Relaxed structures from a DFT study of Se on W's site in free-standing monolayer WSe2 (2H) under 2% biaxial compression

They can include metastable forms and reference structures, such as a clean host or a free molecule. Learned potentials proposed many of the starting structures, and made any amorphous part.

A slab (Se73W35, charge +1, net moment 1 μB), relaxed in rev-vdW-DF2:
108
Lattice="19.4298 0 0 -9.7149 16.8267 0 0 0 19" pbc="T T F"
Se -7.923 15.836 7.737
Se 7.923 15.835 7.737
Se 0.001 1.932 7.844
Se 3.227 1.872 7.814
Se 6.48 1.873 7.796
Se 9.716 1.872 7.789
Se 12.952 1.873 7.796
Se 16.205 1.871 7.815
Se -1.628 4.728 7.776
Se 1.629 4.728 7.776
Se 4.86 4.681 7.79
Se 8.098 4.673 7.794
Se 11.334 4.673 7.794
Se 14.571 4.681 7.79
Se -3.24 7.491 7.79
Se 0.001 7.497 7.794
Se 3.242 7.491 7.79
Se 6.48 7.475 7.792
Se 9.716 7.473 7.791
Se 12.952 7.475 7.792
Se -4.847 10.271 7.789
Se -1.614 10.285 7.789
Se 1.615 10.285 7.789
Se 4.848 10.27 7.788
Se 8.096 10.272 7.793
Se 11.335 10.272 7.794
Se -6.44 13.047 7.785
Se 6.441 13.046 7.784
Se -3.22 13.075 7.794
Se 0.001 13.085 7.788
Se 3.221 13.075 7.793
Se 9.716 13.082 7.792
Se -4.795 15.866 7.768
Se -1.606 15.892 7.793
Se 1.607 15.892 7.793
Se 4.796 15.866 7.768
W 9.716 0.008 9.501
W 4.859 2.815 9.5
W 8.101 2.803 9.501
W 11.33 2.803 9.501
W 14.573 2.816 9.5
W -1.606 2.89 9.5
W 1.609 2.889 9.5
W -3.247 5.63 9.5
W 0 5.631 9.5
W 3.248 5.63 9.5
W 6.478 5.609 9.5
W 9.716 5.608 9.501
W 12.954 5.609 9.5
W -1.621 8.425 9.5
W 1.623 8.425 9.5
W 4.861 8.412 9.5
W 8.098 8.406 9.5
W 11.333 8.406 9.501
W 14.57 8.412 9.501
W -6.463 11.193 9.501
W -3.232 11.208 9.501
W 0.001 11.22 9.501
W 3.233 11.208 9.5
W 6.464 11.193 9.5
W 9.716 11.208 9.5
W -8.035 13.959 9.5
W -4.838 14.01 9.501
W -1.608 14.02 9.501
W 1.609 14.02 9.501
W 4.839 14.01 9.5
W 8.036 13.958 9.5
Se 9.716 16.139 9.499
W -6.354 16.814 9.5
W -3.224 16.82 9.501
W 3.225 16.82 9.501
W 6.355 16.812 9.5
Se 0.001 1.932 11.156
Se 3.227 1.873 11.186
Se 6.48 1.873 11.205
Se 9.716 1.872 11.213
Se 12.952 1.873 11.205
Se 16.205 1.872 11.185
Se -1.628 4.728 11.224
Se 1.629 4.728 11.224
Se 4.86 4.681 11.21
Se 8.097 4.674 11.207
Se 11.334 4.674 11.207
Se 14.571 4.681 11.21
Se -3.24 7.491 11.211
Se 0.001 7.496 11.207
Se 3.241 7.491 11.211
Se 6.479 7.475 11.209
Se 9.715 7.473 11.21
Se 12.952 7.475 11.209
Se -4.847 10.27 11.213
Se -1.614 10.285 11.212
Se 1.615 10.285 11.212
Se 4.849 10.27 11.212
Se 8.096 10.272 11.207
Se 11.335 10.272 11.208
Se -6.44 13.047 11.217
Se 6.442 13.047 11.216
Se -3.22 13.074 11.208
Se 0.001 13.084 11.213
Se 3.221 13.074 11.208
Se 9.715 13.082 11.209
Se -4.796 15.866 11.234
Se -1.606 15.892 11.209
Se 1.607 15.892 11.209
Se 4.797 15.866 11.233
Se -7.924 15.836 11.263
Se 7.925 15.836 11.263

A slab (Se73W35), relaxed in rev-vdW-DF2:
108
Lattice="19.4298 0 0 -9.7149 16.8267 0 0 0 19" pbc="T T F"
Se -7.925 15.838 7.732
Se 7.923 15.837 7.731
Se 3.239 1.882 7.801
Se 6.48 1.874 7.796
Se 9.715 1.872 7.792
Se 12.95 1.874 7.797
Se 16.191 1.881 7.803
Se -1.628 4.709 7.787
Se 1.627 4.709 7.787
Se 4.86 4.684 7.791
Se 8.097 4.675 7.793
Se 11.333 4.675 7.793
Se 14.569 4.683 7.791
Se -3.237 7.488 7.788
Se 0 7.49 7.792
Se 3.237 7.488 7.788
Se 6.477 7.478 7.794
Se 9.715 7.476 7.793
Se 12.952 7.477 7.794
Se -4.846 10.27 7.79
Se -1.614 10.283 7.79
Se 1.614 10.283 7.79
Se 4.845 10.271 7.79
Se 8.095 10.278 7.794
Se 11.334 10.278 7.794
Se -6.435 13.045 7.777
Se 6.435 13.046 7.778
Se -3.22 13.077 7.793
Se 0 13.085 7.79
Se 3.22 13.077 7.793
Se 9.715 13.096 7.805
Se -4.807 15.872 7.779
Se -1.608 15.892 7.791
Se 1.608 15.892 7.791
Se 4.806 15.872 7.78
Se 0 1.892 7.856
W 3.341 0.017 9.5
W 9.715 0.004 9.5
W 16.088 0.015 9.5
W -1.613 2.85 9.5
W 1.614 2.849 9.499
W 4.859 2.817 9.499
W 8.1 2.806 9.5
W 11.33 2.806 9.5
W 14.571 2.817 9.5
W -3.247 5.633 9.5
W 0 5.63 9.5
W 3.247 5.633 9.499
W 6.479 5.61 9.5
W 9.715 5.609 9.5
W 12.95 5.61 9.5
W -4.854 8.411 9.5
W -1.62 8.421 9.5
W 1.62 8.421 9.5
W 4.854 8.411 9.5
W 8.096 8.411 9.5
W 11.333 8.411 9.5
W -6.461 11.197 9.5
W -3.23 11.21 9.5
W 0 11.219 9.5
W 3.23 11.21 9.5
W 6.461 11.197 9.5
W 9.715 11.212 9.5
W -8.007 13.97 9.5
W -4.839 14.003 9.5
W -1.609 14.022 9.5
W 1.609 14.022 9.5
W 4.839 14.004 9.5
W 8.008 13.97 9.5
Se 9.716 16.105 9.501
W -3.22 16.82 9.5
W 3.22 16.82 9.501
Se 0 1.892 11.144
Se 3.239 1.882 11.198
Se 6.48 1.874 11.203
Se 9.715 1.872 11.208
Se 12.95 1.874 11.204
Se 16.192 1.881 11.198
Se -1.628 4.71 11.212
Se 1.628 4.709 11.212
Se 4.86 4.684 11.208
Se 8.097 4.675 11.206
Se 11.333 4.675 11.206
Se 14.569 4.684 11.209
Se -3.237 7.488 11.211
Se 0 7.49 11.207
Se 3.237 7.488 11.211
Se 6.477 7.478 11.206
Se 9.715 7.476 11.207
Se 12.952 7.478 11.206
Se -4.845 10.27 11.209
Se -1.614 10.283 11.209
Se 1.614 10.283 11.21
Se 4.846 10.27 11.21
Se 8.095 10.278 11.206
Se 11.335 10.278 11.206
Se -6.435 13.045 11.223
Se 6.436 13.045 11.222
Se -3.22 13.077 11.207
Se 0 13.085 11.21
Se 3.22 13.077 11.208
Se 9.715 13.096 11.194
Se -4.807 15.873 11.22
Se -1.608 15.892 11.209
Se 1.608 15.892 11.209
Se 4.806 15.872 11.221
Se -7.924 15.838 11.268
Se 7.924 15.837 11.269

A slab (Se73W35, charge -1, net moment 1 μB), relaxed in rev-vdW-DF2:
108
Lattice="19.4298 0 0 -9.7149 16.8267 0 0 0 19" pbc="T T F"
Se -7.939 15.855 7.731
Se 7.937 15.852 7.73
Se 0 1.905 7.821
Se 3.237 1.882 7.806
Se 6.48 1.871 7.795
Se 9.716 1.871 7.793
Se 12.951 1.87 7.795
Se 16.197 1.88 7.808
Se -1.622 4.699 7.786
Se 1.622 4.697 7.788
Se 4.859 4.68 7.794
Se 8.096 4.674 7.795
Se 11.334 4.674 7.795
Se 14.571 4.679 7.794
Se -3.236 7.485 7.79
Se 0 7.488 7.793
Se 3.236 7.484 7.79
Se 6.477 7.48 7.795
Se 9.715 7.479 7.795
Se 12.953 7.479 7.795
Se -4.847 10.274 7.792
Se -1.615 10.283 7.791
Se 1.614 10.282 7.791
Se 4.846 10.273 7.792
Se 8.095 10.284 7.796
Se 11.334 10.284 7.796
Se -6.44 13.056 7.78
Se -3.222 13.079 7.794
Se 0 13.085 7.79
Se 3.221 13.079 7.794
Se 6.439 13.055 7.78
Se 9.715 13.108 7.808
Se -4.81 15.874 7.768
Se -1.61 15.891 7.793
Se 1.609 15.891 7.793
Se 4.808 15.872 7.767
W 3.352 0.007 9.5
W 9.715 0.002 9.5
W 16.076 0.001 9.5
W -1.617 2.848 9.5
W 1.623 2.844 9.5
W 4.864 2.812 9.5
W 8.1 2.804 9.5
W 11.332 2.804 9.5
W 14.568 2.812 9.5
W -3.24 5.628 9.5
W -0.001 5.626 9.5
W 3.24 5.628 9.5
W 6.479 5.612 9.5
W 9.715 5.61 9.5
W 12.952 5.611 9.5
W -4.854 8.412 9.5
W -1.619 8.42 9.5
W 1.619 8.42 9.5
W 4.853 8.412 9.5
W 8.096 8.415 9.5
W 11.334 8.415 9.5
W -6.461 11.203 9.5
W -3.23 11.211 9.5
W 0 11.219 9.5
W 3.229 11.211 9.5
W 6.46 11.202 9.5
W 9.715 11.219 9.5
W -8.012 13.984 9.5
W -4.84 14.013 9.5
W -1.608 14.021 9.5
W 1.608 14.021 9.5
W 4.839 14.012 9.5
W 8.012 13.983 9.5
Se 9.714 16.16 9.5
W -3.226 16.816 9.5
W 3.226 16.815 9.5
Se 0 1.905 11.178
Se 3.237 1.882 11.194
Se 6.48 1.871 11.205
Se 9.716 1.871 11.207
Se 12.951 1.871 11.205
Se 16.197 1.88 11.191
Se -1.622 4.699 11.213
Se 1.622 4.697 11.212
Se 4.859 4.68 11.206
Se 8.096 4.674 11.205
Se 11.334 4.674 11.204
Se 14.572 4.679 11.206
Se -3.236 7.484 11.209
Se 0 7.488 11.207
Se 3.236 7.484 11.209
Se 6.477 7.479 11.205
Se 9.715 7.479 11.205
Se 12.953 7.479 11.205
Se -4.847 10.274 11.208
Se -1.615 10.282 11.209
Se 1.614 10.282 11.209
Se 4.846 10.273 11.208
Se 8.095 10.284 11.204
Se 11.334 10.284 11.204
Se -6.44 13.056 11.22
Se -3.222 13.079 11.206
Se 0 13.084 11.21
Se 3.221 13.079 11.206
Se 6.439 13.055 11.22
Se 9.715 13.108 11.192
Se -4.81 15.874 11.232
Se -1.61 15.891 11.207
Se 1.609 15.891 11.207
Se 4.808 15.872 11.234
Se -7.939 15.855 11.269
Se 7.937 15.853 11.27

A slab (Se73W35, charge -2), relaxed in rev-vdW-DF2:
108
Lattice="19.4298 0 0 -9.7149 16.8267 0 0 0 19" pbc="T T F"
Se -7.948 15.869 7.734
Se -4.808 15.872 7.748
Se 4.809 15.872 7.747
Se 7.949 15.869 7.735
Se 0 1.916 7.786
Se 3.231 1.877 7.813
Se 6.479 1.868 7.794
Se 9.716 1.869 7.792
Se 12.953 1.868 7.793
Se 16.201 1.877 7.813
Se -1.614 4.688 7.785
Se 1.615 4.687 7.785
Se 4.857 4.675 7.794
Se 8.095 4.673 7.796
Se 11.336 4.672 7.796
Se 14.573 4.675 7.794
Se -3.234 7.479 7.793
Se 0 7.488 7.79
Se 3.235 7.479 7.793
Se 6.477 7.481 7.795
Se 9.715 7.481 7.795
Se 12.954 7.481 7.795
Se -4.847 10.277 7.792
Se -1.614 10.282 7.791
Se 1.615 10.282 7.791
Se 4.847 10.276 7.792
Se 8.096 10.291 7.797
Se 11.335 10.291 7.797
Se -6.443 13.067 7.782
Se -3.224 13.082 7.796
Se 0.001 13.084 7.787
Se 3.225 13.081 7.796
Se 6.444 13.067 7.781
Se 9.715 13.121 7.808
Se -1.611 15.891 7.796
Se 1.613 15.891 7.796
W 9.715 0.003 9.499
W -1.625 2.846 9.499
W 1.627 2.845 9.499
W 4.865 2.807 9.499
W 8.1 2.8 9.499
W 11.331 2.8 9.499
W 14.566 2.808 9.499
W -3.232 5.621 9.499
W 0 5.626 9.499
W 3.233 5.621 9.499
W 6.478 5.612 9.499
W 9.715 5.61 9.499
W 12.953 5.612 9.499
W -4.853 8.414 9.499
W -1.617 8.42 9.499
W 1.619 8.42 9.499
W 4.854 8.413 9.499
W 8.096 8.418 9.499
W 11.335 8.418 9.499
W -6.459 11.21 9.499
W -3.229 11.212 9.499
W 0 11.22 9.499
W 3.23 11.211 9.499
W 6.46 11.21 9.499
W 9.715 11.229 9.499
W -8.017 13.996 9.499
W -4.839 14.027 9.499
W -1.606 14.018 9.499
W 1.607 14.018 9.499
W 4.84 14.027 9.499
W 8.018 13.996 9.499
Se 9.716 16.233 9.5
W -6.344 16.814 9.5
W -3.237 16.808 9.499
W 3.238 16.808 9.499
W 6.344 16.813 9.499
Se 0 1.916 11.213
Se 3.231 1.878 11.186
Se 6.479 1.868 11.205
Se 9.716 1.869 11.207
Se 12.952 1.868 11.205
Se 16.201 1.877 11.185
Se -1.614 4.688 11.214
Se 1.615 4.687 11.213
Se 4.857 4.675 11.204
Se 8.095 4.673 11.202
Se 11.336 4.673 11.202
Se 14.573 4.675 11.205
Se -3.234 7.479 11.206
Se 0 7.488 11.209
Se 3.235 7.479 11.206
Se 6.477 7.481 11.203
Se 9.715 7.481 11.203
Se 12.954 7.481 11.203
Se -4.846 10.276 11.207
Se -1.614 10.282 11.208
Se 1.615 10.282 11.208
Se 4.847 10.276 11.207
Se 8.096 10.291 11.202
Se 11.334 10.291 11.202
Se -6.443 13.067 11.217
Se -3.224 13.081 11.203
Se 0.001 13.084 11.211
Se 3.225 13.081 11.203
Se 6.444 13.067 11.217
Se 9.715 13.121 11.191
Se -1.611 15.891 11.203
Se 1.613 15.891 11.203
Se -7.947 15.869 11.266
Se -4.808 15.872 11.251
Se 4.809 15.872 11.252
Se 7.949 15.869 11.264
